Relaxed structures from a DFT study of an adlayer of atomic N on N/Ti-terminated TiN(100)

They can include metastable forms and reference structures, such as a clean host or a free molecule. Learned potentials proposed many of the starting structures, and made any amorphous part.

A slab (N56Ti48), relaxed in rev-vdW-DF2 with the first 48 atoms held:
104
Lattice="10.7848 0 0 -4.148 9.9552 0 0 0 22.5" pbc="T T F"
N 0.01 0 6
Ti 2.084 0.415 6
N 4.158 0.83 6
Ti 6.232 1.244 6
N 8.306 1.659 6
Ti -0.405 2.074 6
N 1.669 2.489 6
Ti 3.743 2.904 6
N 5.817 3.318 6
Ti 7.891 3.733 6
N -0.82 4.148 6
Ti 1.254 4.563 6
N 3.328 4.978 6
Ti 5.402 5.392 6
N 7.476 5.807 6
Ti -1.234 6.222 6
N 0.84 6.637 6
Ti 2.914 7.052 6
N 4.988 7.466 6
Ti 7.062 7.881 6
N -1.649 8.296 6
Ti 0.425 8.711 6
N 2.499 9.126 6
Ti 4.573 9.54 6
Ti 0.01 0 8.115
N 2.084 0.415 8.115
Ti 4.158 0.83 8.115
N 6.232 1.244 8.115
Ti 8.306 1.659 8.115
N -0.405 2.074 8.115
Ti 1.669 2.489 8.115
N 3.743 2.904 8.115
Ti 5.817 3.318 8.115
N 7.891 3.733 8.115
Ti -0.82 4.148 8.115
N 1.254 4.563 8.115
Ti 3.328 4.978 8.115
N 5.402 5.392 8.115
Ti 7.476 5.807 8.115
N -1.234 6.222 8.115
Ti 0.84 6.637 8.115
N 2.914 7.052 8.115
Ti 4.988 7.466 8.115
N 7.062 7.881 8.115
Ti -1.649 8.296 8.115
N 0.425 8.711 8.115
Ti 2.499 9.126 8.115
N 4.573 9.54 8.115
N 0.018 -0.001 10.171
Ti 2.054 0.35 10.201
N 4.158 0.82 10.242
Ti 6.236 1.257 10.194
Ti 3.754 2.906 10.211
Ti 7.899 3.709 10.215
Ti 1.265 4.569 10.222
Ti 5.382 5.364 10.208
N 7.484 5.827 10.242
Ti -1.214 6.256 10.216
Ti 2.916 7.055 10.2
Ti 7.089 7.95 10.191
N -1.635 8.284 10.208
Ti 0.414 8.684 10.165
Ti 4.622 9.561 10.226
N 8.3 1.666 10.268
Ti -0.383 2.025 10.259
N 1.669 2.464 10.27
N 5.813 3.321 10.293
N -0.823 4.153 10.303
N 3.32 4.984 10.301
N 0.847 6.63 10.275
N 5.002 7.488 10.255
N 2.501 9.136 10.271
N 0.395 8.705 12.147
N -0.413 2.023 12.225
Ti 7.549 5.953 12.187
N 2.113 0.34 12.269
Ti 4.201 0.802 12.329
N 6.258 1.234 12.339
Ti 8.219 1.698 12.334
Ti 1.654 2.274 12.348
N 3.626 2.891 12.296
N 1.202 4.513 12.349
N 5.44 5.515 12.301
N 2.984 7.123 12.264
Ti 5.023 7.59 12.33
N 7.107 7.892 12.281
N 4.494 9.625 12.26
N 7.749 3.834 12.375
Ti -0.891 4.106 12.44
N -1.221 6.227 12.402
Ti 0.826 6.659 12.411
Ti 2.433 9.109 12.406
Ti 5.666 3.285 12.492
Ti 3.283 5.127 12.485
Ti -1.59 8.316 12.884
N 0.095 1.86 13.491
N 4.037 2.381 13.52
N 8.4 3.327 13.511
N 5.01 4.903 13.5
N 1.61 5.16 13.547
N 0.678 8.578 13.511
N 4.943 9.177 13.509
Ti -3.76 9.675 13.457
N -2.506 8.826 14.402

A slab (N58Ti48), relaxed in rev-vdW-DF2 with the first 48 atoms held:
106
Lattice="10.7848 0 0 -4.148 9.9552 0 0 0 22.5" pbc="T T F"
N 0.01 0 6
Ti 2.084 0.415 6
N 4.158 0.83 6
Ti 6.232 1.244 6
N 8.306 1.659 6
Ti -0.405 2.074 6
N 1.669 2.489 6
Ti 3.743 2.904 6
N 5.817 3.318 6
Ti 7.891 3.733 6
N -0.82 4.148 6
Ti 1.254 4.563 6
N 3.328 4.978 6
Ti 5.402 5.392 6
N 7.476 5.807 6
Ti -1.234 6.222 6
N 0.84 6.637 6
Ti 2.914 7.052 6
N 4.988 7.466 6
Ti 7.062 7.881 6
N -1.649 8.296 6
Ti 0.425 8.711 6
N 2.499 9.126 6
Ti 4.573 9.54 6
Ti 0.01 0 8.115
N 2.084 0.415 8.115
Ti 4.158 0.83 8.115
N 6.232 1.244 8.115
Ti 8.306 1.659 8.115
N -0.405 2.074 8.115
Ti 1.669 2.489 8.115
N 3.743 2.904 8.115
Ti 5.817 3.318 8.115
N 7.891 3.733 8.115
Ti -0.82 4.148 8.115
N 1.254 4.563 8.115
Ti 3.328 4.978 8.115
N 5.402 5.392 8.115
Ti 7.476 5.807 8.115
N -1.234 6.222 8.115
Ti 0.84 6.637 8.115
N 2.914 7.052 8.115
Ti 4.988 7.466 8.115
N 7.062 7.881 8.115
Ti -1.649 8.296 8.115
N 0.425 8.711 8.115
Ti 2.499 9.126 8.115
N 4.573 9.54 8.115
Ti 2.051 0.348 10.23
Ti 6.256 1.229 10.208
Ti -0.398 2.027 10.207
Ti 3.738 2.889 10.208
Ti 7.906 3.71 10.203
Ti 1.226 4.572 10.227
Ti 5.379 5.339 10.159
Ti -1.234 6.258 10.222
Ti 2.914 7.063 10.176
N 5.012 7.48 10.247
Ti 7.111 7.938 10.206
N -1.636 8.292 10.179
Ti 0.401 8.688 10.191
Ti 4.63 9.564 10.209
N -4.125 9.954 10.178
N 4.149 0.82 10.265
N 8.305 1.667 10.269
N 1.658 2.47 10.281
N 5.808 3.311 10.293
N -0.835 4.152 10.296
N 3.304 4.977 10.294
N 7.476 5.819 10.253
N 0.852 6.634 10.284
N 2.521 9.125 10.258
N 6.225 1.293 12.245
N -0.489 2.156 12.211
N 5.414 5.471 12.199
N -1.197 6.226 12.222
N 0.583 8.803 12.225
N 4.626 9.615 12.225
N 2.139 0.363 12.327
Ti 7.464 5.909 12.286
N 2.979 7.114 12.269
Ti 5.026 7.514 12.304
N 7.119 7.89 12.349
Ti 4.079 0.812 12.357
Ti 8.257 1.688 12.448
Ti 1.57 2.291 12.356
N 3.573 2.929 12.359
N 7.743 3.796 12.411
N 1.161 4.519 12.39
Ti 3.311 5.117 12.445
Ti 5.652 3.371 12.489
Ti 0.93 6.693 12.473
Ti 2.611 9.121 12.497
Ti -0.954 4.178 12.578
Ti -1.819 8.108 13.425
Ti -3.948 9.671 13.436
N 6.636 0.852 13.498
N 0.003 1.805 13.463
N 4.137 2.399 13.518
N 5.079 5.058 13.51
N 1.659 5.191 13.542
N -1.692 6.034 13.533
N 0.282 8.28 13.485
N 4.785 9.088 13.505
N 8.322 3.287 13.578
N -2.852 8.941 14.646

A slab (N58Ti48), relaxed in rev-vdW-DF2 with the first 48 atoms held:
106
Lattice="10.7848 0 0 -4.148 9.9552 0 0 0 22.5" pbc="T T F"
N 0.01 0 6
Ti 2.084 0.415 6
N 4.158 0.83 6
Ti 6.232 1.244 6
N 8.306 1.659 6
Ti -0.405 2.074 6
N 1.669 2.489 6
Ti 3.743 2.904 6
N 5.817 3.318 6
Ti 7.891 3.733 6
N -0.82 4.148 6
Ti 1.254 4.563 6
N 3.328 4.978 6
Ti 5.402 5.392 6
N 7.476 5.807 6
Ti -1.234 6.222 6
N 0.84 6.637 6
Ti 2.914 7.052 6
N 4.988 7.466 6
Ti 7.062 7.881 6
N -1.649 8.296 6
Ti 0.425 8.711 6
N 2.499 9.126 6
Ti 4.573 9.54 6
Ti 0.01 0 8.115
N 2.084 0.415 8.115
Ti 4.158 0.83 8.115
N 6.232 1.244 8.115
Ti 8.306 1.659 8.115
N -0.405 2.074 8.115
Ti 1.669 2.489 8.115
N 3.743 2.904 8.115
Ti 5.817 3.318 8.115
N 7.891 3.733 8.115
Ti -0.82 4.148 8.115
N 1.254 4.563 8.115
Ti 3.328 4.978 8.115
N 5.402 5.392 8.115
Ti 7.476 5.807 8.115
N -1.234 6.222 8.115
Ti 0.84 6.637 8.115
N 2.914 7.052 8.115
Ti 4.988 7.466 8.115
N 7.062 7.881 8.115
Ti -1.649 8.296 8.115
N 0.425 8.711 8.115
Ti 2.499 9.126 8.115
N 4.573 9.54 8.115
N 0.017 0.006 10.169
Ti 2.051 0.349 10.229
Ti -0.397 2.045 10.21
Ti 3.741 2.86 10.2
Ti 7.915 3.722 10.196
Ti 1.194 4.561 10.226
Ti 5.38 5.329 10.155
N 7.474 5.823 10.249
Ti -1.248 6.267 10.226
Ti 2.913 7.06 10.178
N 5.001 7.473 10.246
Ti 7.1 7.947 10.215
N -1.642 8.298 10.183
Ti 0.39 8.72 10.201
Ti 4.629 9.566 10.207
N 4.147 0.809 10.291
Ti 6.249 1.232 10.263
N 8.307 1.674 10.271
N 1.663 2.471 10.279
N 5.81 3.307 10.302
N -0.837 4.165 10.273
N 3.308 4.966 10.283
N 0.847 6.643 10.256
N 2.524 9.118 10.273
N -0.47 2.216 12.215
N 5.425 5.442 12.18
N -1.214 6.281 12.245
N 4.693 9.622 12.229
N 2.046 0.368 12.295
N 6.252 1.267 12.267
N 1.276 4.531 12.293
Ti 7.456 5.925 12.282
Ti 0.944 6.659 12.316
N 2.935 7.054 12.348
Ti 4.981 7.469 12.303
N 7.059 7.901 12.334
N 0.645 8.703 12.271
Ti 1.589 2.265 12.361
N 3.589 2.878 12.386
N 7.762 3.838 12.441
Ti 3.352 5.069 12.353
Ti 4.032 0.685 12.497
Ti 8.299 1.723 12.453
Ti 5.663 3.374 12.508
Ti 2.697 9.109 12.486
Ti -0.852 4.278 12.718
Ti 6.677 9.706 13.428
N 6.722 0.855 13.494
N 0.002 1.832 13.469
N 4.225 2.36 13.528
N 0.87 5.068 13.523
N 5.074 5.116 13.498
N -1.779 6.157 13.53
Ti -1.935 8.229 13.458
N -0.051 8.888 13.477
N 4.679 9.054 13.517
N 8.363 3.31 13.58
N -3.017 9.024 14.66

A slab (N58Ti48), relaxed in rev-vdW-DF2 with the first 48 atoms held:
106
Lattice="10.7848 0 0 -4.148 9.9552 0 0 0 22.5" pbc="T T F"
N 0.01 0 6
Ti 2.084 0.415 6
N 4.158 0.83 6
Ti 6.232 1.244 6
N 8.306 1.659 6
Ti -0.405 2.074 6
N 1.669 2.489 6
Ti 3.743 2.904 6
N 5.817 3.318 6
Ti 7.891 3.733 6
N -0.82 4.148 6
Ti 1.254 4.563 6
N 3.328 4.978 6
Ti 5.402 5.392 6
N 7.476 5.807 6
Ti -1.234 6.222 6
N 0.84 6.637 6
Ti 2.914 7.052 6
N 4.988 7.466 6
Ti 7.062 7.881 6
N -1.649 8.296 6
Ti 0.425 8.711 6
N 2.499 9.126 6
Ti 4.573 9.54 6
Ti 0.01 0 8.115
N 2.084 0.415 8.115
Ti 4.158 0.83 8.115
N 6.232 1.244 8.115
Ti 8.306 1.659 8.115
N -0.405 2.074 8.115
Ti 1.669 2.489 8.115
N 3.743 2.904 8.115
Ti 5.817 3.318 8.115
N 7.891 3.733 8.115
Ti -0.82 4.148 8.115
N 1.254 4.563 8.115
Ti 3.328 4.978 8.115
N 5.402 5.392 8.115
Ti 7.476 5.807 8.115
N -1.234 6.222 8.115
Ti 0.84 6.637 8.115
N 2.914 7.052 8.115
Ti 4.988 7.466 8.115
N 7.062 7.881 8.115
Ti -1.649 8.296 8.115
N 0.425 8.711 8.115
Ti 2.499 9.126 8.115
N 4.573 9.54 8.115
Ti 3.746 2.925 10.147
N 0.006 0.001 10.179
Ti 2.046 0.328 10.219
Ti 6.235 1.248 10.187
Ti -0.384 2.042 10.22
N 1.681 2.461 10.249
Ti 7.936 3.744 10.241
Ti 1.251 4.579 10.196
Ti 5.382 5.376 10.23
Ti -1.242 6.249 10.198
Ti 2.921 7.063 10.196
Ti 7.075 7.938 10.236
N -1.652 8.28 10.195
Ti 0.383 8.696 10.206
Ti 4.614 9.553 10.178
N 4.158 0.814 10.263
N 8.298 1.674 10.265
N 5.837 3.329 10.299
N -0.807 4.135 10.266
N 3.335 4.983 10.273
N 7.475 5.832 10.304
N 0.842 6.633 10.27
N 4.988 7.481 10.281
N 2.473 9.133 10.281
N 3.767 2.97 12.139
N -0.385 2.051 12.239
N -1.116 5.992 12.235
N 2.898 6.966 12.204
N 4.414 9.571 12.152
N 2.068 0.338 12.307
Ti 1.769 2.324 12.322
N 1.308 4.433 12.302
N 0.424 8.64 12.274
Ti 4.201 0.84 12.364
N 6.229 1.25 12.361
Ti 8.214 1.635 12.357
N 7.865 3.795 12.363
N 5.436 5.529 12.402
Ti 7.559 6.091 12.365
Ti 0.839 6.602 12.402
Ti 4.953 7.659 12.442
N 6.969 7.928 12.35
Ti 5.756 3.286 12.497
Ti 2.416 9.151 12.587
Ti 3.336 4.952 12.729
Ti -0.784 3.975 12.758
Ti 0.272 0.064 13.446
N -1.587 6.538 13.432
N 0.17 2.135 13.54
N 3.581 2.57 13.463
N 1.284 5.07 13.536
N 3.156 7.404 13.493
Ti -1.623 8.614 13.466
N 4.856 9.655 13.456
N 8.317 3.222 13.576
N 5.155 4.816 13.59
N 0.38 9.157 13.607
N -2.799 9.263 14.664

A slab (N60Ti48), relaxed in rev-vdW-DF2 with the first 48 atoms held:
108
Lattice="10.7848 0 0 -4.148 9.9552 0 0 0 22.5" pbc="T T F"
N 0.01 0 6
Ti 2.084 0.415 6
N 4.158 0.83 6
Ti 6.232 1.244 6
N 8.306 1.659 6
Ti -0.405 2.074 6
N 1.669 2.489 6
Ti 3.743 2.904 6
N 5.817 3.318 6
Ti 7.891 3.733 6
N -0.82 4.148 6
Ti 1.254 4.563 6
N 3.328 4.978 6
Ti 5.402 5.392 6
N 7.476 5.807 6
Ti -1.234 6.222 6
N 0.84 6.637 6
Ti 2.914 7.052 6
N 4.988 7.466 6
Ti 7.062 7.881 6
N -1.649 8.296 6
Ti 0.425 8.711 6
N 2.499 9.126 6
Ti 4.573 9.54 6
Ti 0.01 0 8.115
N 2.084 0.415 8.115
Ti 4.158 0.83 8.115
N 6.232 1.244 8.115
Ti 8.306 1.659 8.115
N -0.405 2.074 8.115
Ti 1.669 2.489 8.115
N 3.743 2.904 8.115
Ti 5.817 3.318 8.115
N 7.891 3.733 8.115
Ti -0.82 4.148 8.115
N 1.254 4.563 8.115
Ti 3.328 4.978 8.115
N 5.402 5.392 8.115
Ti 7.476 5.807 8.115
N -1.234 6.222 8.115
Ti 0.84 6.637 8.115
N 2.914 7.052 8.115
Ti 4.988 7.466 8.115
N 7.062 7.881 8.115
Ti -1.649 8.296 8.115
N 0.425 8.711 8.115
Ti 2.499 9.126 8.115
N 4.573 9.54 8.115
Ti 2.086 0.413 10.193
Ti 6.244 1.212 10.198
Ti -0.429 2.09 10.194
Ti 3.734 2.93 10.22
Ti 7.899 3.728 10.167
Ti 1.294 4.572 10.199
N 3.324 4.983 10.178
Ti 5.339 5.435 10.213
Ti -1.2 6.223 10.198
Ti 2.952 7.026 10.24
N 4.982 7.468 10.179
Ti 7.034 7.88 10.219
Ti 0.405 8.724 10.246
Ti 4.58 9.499 10.199
N 0.01 0.003 10.28
N 4.165 0.835 10.289
N 8.299 1.658 10.261
N 1.666 2.487 10.28
N 5.811 3.323 10.255
N -0.821 4.154 10.26
N 7.47 5.811 10.255
N 0.857 6.644 10.298
N -1.651 8.287 10.289
N 2.5 9.107 10.299
N 2.108 0.398 12.213
N -0.393 2.065 12.241
N 3.704 2.878 12.236
N 7.944 3.701 12.168
N 1.153 4.525 12.178
N 7.07 7.926 12.235
N 4.569 9.652 12.18
N 6.176 1.265 12.289
Ti 5.839 3.408 12.342
N 5.379 5.408 12.306
Ti 7.404 5.752 12.341
N -1.275 6.264 12.29
N 0.393 8.733 12.328
Ti 1.662 2.523 12.508
Ti 0.912 6.562 12.502
N 3.11 6.919 12.483
Ti 2.599 9.086 12.505
Ti 6.611 9.947 12.515
Ti 4.165 0.87 12.619
Ti 8.274 1.665 12.627
Ti -0.83 4.175 12.631
Ti -1.684 8.274 12.617
N 1.635 0.716 13.5
N 6.687 0.811 13.539
N -0.867 2.377 13.544
N 7.503 3.989 13.472
N 1.65 4.315 13.458
Ti 3.695 4.938 13.516
N -0.66 5.968 13.54
Ti 5.171 7.138 13.515
N 2.307 7.453 13.536
N 4.95 9.256 13.456
N 4.252 2.903 13.552
N 7.261 7.415 13.553
N -0.15 9.092 13.594
N 4.48 6.005 14.727

A slab (N60Ti48), relaxed in rev-vdW-DF2 with the first 48 atoms held:
108
Lattice="10.7848 0 0 -4.148 9.9552 0 0 0 22.5" pbc="T T F"
N 0.01 0 6
Ti 2.084 0.415 6
N 4.158 0.83 6
Ti 6.232 1.244 6
N 8.306 1.659 6
Ti -0.405 2.074 6
N 1.669 2.489 6
Ti 3.743 2.904 6
N 5.817 3.318 6
Ti 7.891 3.733 6
N -0.82 4.148 6
Ti 1.254 4.563 6
N 3.328 4.978 6
Ti 5.402 5.392 6
N 7.476 5.807 6
Ti -1.234 6.222 6
N 0.84 6.637 6
Ti 2.914 7.052 6
N 4.988 7.466 6
Ti 7.062 7.881 6
N -1.649 8.296 6
Ti 0.425 8.711 6
N 2.499 9.126 6
Ti 4.573 9.54 6
Ti 0.01 0 8.115
N 2.084 0.415 8.115
Ti 4.158 0.83 8.115
N 6.232 1.244 8.115
Ti 8.306 1.659 8.115
N -0.405 2.074 8.115
Ti 1.669 2.489 8.115
N 3.743 2.904 8.115
Ti 5.817 3.318 8.115
N 7.891 3.733 8.115
Ti -0.82 4.148 8.115
N 1.254 4.563 8.115
Ti 3.328 4.978 8.115
N 5.402 5.392 8.115
Ti 7.476 5.807 8.115
N -1.234 6.222 8.115
Ti 0.84 6.637 8.115
N 2.914 7.052 8.115
Ti 4.988 7.466 8.115
N 7.062 7.881 8.115
Ti -1.649 8.296 8.115
N 0.425 8.711 8.115
Ti 2.499 9.126 8.115
N 4.573 9.54 8.115
N -0.818 4.142 10.144
N 2.494 9.129 10.141
N 0.003 0.005 10.215
Ti 2.081 0.368 10.234
Ti 6.224 1.221 10.201
Ti -0.397 2.036 10.247
Ti 7.932 3.71 10.219
Ti 1.228 4.536 10.185
Ti 5.4 5.402 10.205
N 7.479 5.822 10.236
Ti -1.243 6.22 10.19
N 0.836 6.62 10.225
Ti 2.92 7.079 10.204
Ti 7.106 7.958 10.238
N -1.635 8.29 10.189
Ti 0.409 8.719 10.175
Ti 4.561 9.532 10.184
N 4.158 0.822 10.305
N 8.299 1.648 10.282
N 1.678 2.462 10.287
Ti 3.779 2.939 10.252
N 5.831 3.338 10.288
N 3.318 4.995 10.301
N 4.994 7.487 10.293
N 0.689 8.699 12.189
N 6.181 1.502 12.291
N -0.52 2.171 12.281
N 3.749 2.961 12.28
N 7.97 3.756 12.294
N 1.194 4.45 12.267
N 5.348 5.505 12.289
Ti 7.467 5.91 12.311
N -1.189 6.111 12.33
Ti 0.757 6.613 12.257
N 7.115 7.898 12.343
N 4.1 9.434 12.265
N 2.086 0.197 12.442
Ti 8.261 1.567 12.414
Ti 1.68 2.388 12.402
N 2.829 7.031 12.358
Ti 5.028 7.621 12.466
Ti 4.284 0.674 12.555
Ti 5.801 3.514 12.638
Ti 3.187 5.001 12.647
Ti -0.883 4.098 13.193
Ti 2.342 8.751 13.437
N 4.945 9.576 13.385
N 6.156 0.752 13.45
N 2.588 0.99 13.5
N 1.191 5.082 13.524
N 6.028 5.348 13.519
Ti -1.886 8.059 13.55
N 0.299 8.364 13.516
Ti -3.849 9.868 13.514
N 0.056 2.16 13.555
N 8.042 3.181 13.567
N 4.042 3.436 13.585
N -1.799 6.01 13.642
N 3.501 7.018 13.616
N -2.955 8.862 14.729

A slab (N60Ti48), relaxed in rev-vdW-DF2 with the first 48 atoms held:
108
Lattice="10.7848 0 0 -4.148 9.9552 0 0 0 22.5" pbc="T T F"
N 0.01 0 6
Ti 2.084 0.415 6
N 4.158 0.83 6
Ti 6.232 1.244 6
N 8.306 1.659 6
Ti -0.405 2.074 6
N 1.669 2.489 6
Ti 3.743 2.904 6
N 5.817 3.318 6
Ti 7.891 3.733 6
N -0.82 4.148 6
Ti 1.254 4.563 6
N 3.328 4.978 6
Ti 5.402 5.392 6
N 7.476 5.807 6
Ti -1.234 6.222 6
N 0.84 6.637 6
Ti 2.914 7.052 6
N 4.988 7.466 6
Ti 7.062 7.881 6
N -1.649 8.296 6
Ti 0.425 8.711 6
N 2.499 9.126 6
Ti 4.573 9.54 6
Ti 0.01 0 8.115
N 2.084 0.415 8.115
Ti 4.158 0.83 8.115
N 6.232 1.244 8.115
Ti 8.306 1.659 8.115
N -0.405 2.074 8.115
Ti 1.669 2.489 8.115
N 3.743 2.904 8.115
Ti 5.817 3.318 8.115
N 7.891 3.733 8.115
Ti -0.82 4.148 8.115
N 1.254 4.563 8.115
Ti 3.328 4.978 8.115
N 5.402 5.392 8.115
Ti 7.476 5.807 8.115
N -1.234 6.222 8.115
Ti 0.84 6.637 8.115
N 2.914 7.052 8.115
Ti 4.988 7.466 8.115
N 7.062 7.881 8.115
Ti -1.649 8.296 8.115
N 0.425 8.711 8.115
Ti 2.499 9.126 8.115
N 4.573 9.54 8.115
Ti 2.106 0.396 10.23
N 4.158 0.826 10.155
Ti 6.201 1.202 10.191
Ti -0.435 2.061 10.184
Ti 3.765 2.889 10.204
Ti 7.896 3.718 10.171
Ti 1.299 4.558 10.206
N 3.338 4.969 10.182
Ti 5.345 5.456 10.218
Ti -1.198 6.211 10.194
N 4.98 7.479 10.2
Ti 7.02 7.898 10.213
Ti 4.56 9.496 10.195
N 10.779 0.003 10.263
N 8.284 1.663 10.275
N 1.676 2.48 10.253
N 5.81 3.34 10.253
N -0.817 4.147 10.27
N 7.474 5.825 10.252
N 0.851 6.638 10.282
Ti 2.941 7.022 10.284
N -1.649 8.285 10.299
Ti 0.412 8.75 10.276
N 2.498 9.106 10.307
N 2.009 0.389 12.184
N -0.379 2.1 12.238
N 7.972 3.838 12.246
N 1.259 4.544 12.177
N 4.552 9.714 12.229
N 6.164 1.276 12.281
Ti 1.72 2.477 12.344
N 3.786 2.678 12.317
Ti 5.795 3.475 12.344
Ti 7.47 5.814 12.286
N -1.238 6.265 12.303
N 7.076 7.978 12.291
N 0.429 8.792 12.318
N 5.434 5.463 12.363
N 3.004 6.903 12.389
Ti 8.214 1.796 12.51
Ti 0.862 6.614 12.463
Ti 2.627 9.052 12.528
Ti 10.739 0.1 12.59
Ti -0.692 4.159 12.637
Ti -1.681 8.336 12.552
Ti 4.496 1.013 13.376
N 4.708 8.979 13.369
N 1.694 0.704 13.494
N 9.887 1.993 13.533
N 7.421 3.477 13.496
N 1.509 4.118 13.468
N 2.285 7.303 13.544
N 6.465 0.769 13.601
N 4.27 3.074 13.627
Ti 3.587 5.133 13.563
N -0.673 5.867 13.558
Ti 5.371 7.163 13.582
N 7.391 7.401 13.574
N -0.163 9.021 13.576
N 4.449 6.067 14.759

A slab (N60Ti48), relaxed in rev-vdW-DF2 with the first 48 atoms held:
108
Lattice="10.7848 0 0 -4.148 9.9552 0 0 0 22.5" pbc="T T F"
N 0.01 0 6
Ti 2.084 0.415 6
N 4.158 0.83 6
Ti 6.232 1.244 6
N 8.306 1.659 6
Ti -0.405 2.074 6
N 1.669 2.489 6
Ti 3.743 2.904 6
N 5.817 3.318 6
Ti 7.891 3.733 6
N -0.82 4.148 6
Ti 1.254 4.563 6
N 3.328 4.978 6
Ti 5.402 5.392 6
N 7.476 5.807 6
Ti -1.234 6.222 6
N 0.84 6.637 6
Ti 2.914 7.052 6
N 4.988 7.466 6
Ti 7.062 7.881 6
N -1.649 8.296 6
Ti 0.425 8.711 6
N 2.499 9.126 6
Ti 4.573 9.54 6
Ti 0.01 0 8.115
N 2.084 0.415 8.115
Ti 4.158 0.83 8.115
N 6.232 1.244 8.115
Ti 8.306 1.659 8.115
N -0.405 2.074 8.115
Ti 1.669 2.489 8.115
N 3.743 2.904 8.115
Ti 5.817 3.318 8.115
N 7.891 3.733 8.115
Ti -0.82 4.148 8.115
N 1.254 4.563 8.115
Ti 3.328 4.978 8.115
N 5.402 5.392 8.115
Ti 7.476 5.807 8.115
N -1.234 6.222 8.115
Ti 0.84 6.637 8.115
N 2.914 7.052 8.115
Ti 4.988 7.466 8.115
N 7.062 7.881 8.115
Ti -1.649 8.296 8.115
N 0.425 8.711 8.115
Ti 2.499 9.126 8.115
N 4.573 9.54 8.115
Ti 2.123 0.425 10.22
N 4.16 0.827 10.173
Ti 6.22 1.25 10.179
N 8.294 1.643 10.185
Ti -0.441 2.054 10.237
Ti 3.719 2.866 10.21
N 5.826 3.324 10.239
Ti 7.912 3.742 10.206
Ti 1.255 4.562 10.21
Ti 5.422 5.441 10.238
N 7.489 5.803 10.172
Ti -1.256 6.233 10.203
Ti 2.944 7.03 10.21
N 4.979 7.468 10.168
Ti 7.029 7.825 10.231
N -1.649 8.296 10.25
Ti 0.426 8.72 10.205
N 2.505 9.123 10.218
Ti 4.564 9.521 10.19
N 1.657 2.491 10.313
N -0.821 4.158 10.263
N 3.341 4.976 10.311
N 0.848 6.639 10.273
N 6.639 9.946 10.263
N 5.449 5.467 12.248
N 7.096 7.958 12.186
N 0.429 8.659 12.227
N 2.076 0.483 12.345
N 6.19 1.226 12.298
N -0.483 2.062 12.266
N 3.754 2.902 12.326
Ti 5.907 3.344 12.294
N 1.321 4.655 12.296
N -1.109 6.242 12.343
Ti 2.46 9.198 12.252
Ti 6.635 9.884 12.324
N 7.863 3.706 12.387
Ti -0.863 4.229 12.376
N 2.935 7.094 12.406
Ti -1.728 8.25 12.42
N 4.568 9.456 12.464
Ti 1.58 2.581 12.564
Ti 3.477 4.977 12.559
Ti 0.916 6.726 12.796
Ti 8.286 1.713 13.077
Ti 4.181 0.921 13.164
N -0.382 1.471 13.515
N 0.751 4.247 13.528
N 5.362 4.855 13.513
Ti 6.887 6.429 13.479
N -1.829 6.618 13.504
N 0.941 8.784 13.527
N 6.061 1.828 13.585
N 3.249 2.656 13.625
N 8.553 3.577 13.619
N -1.656 9.842 13.558
N 2.808 6.488 13.717
N 3.836 9.735 13.705
Ti 4.329 7.861 13.88
N 5.935 7.47 14.594
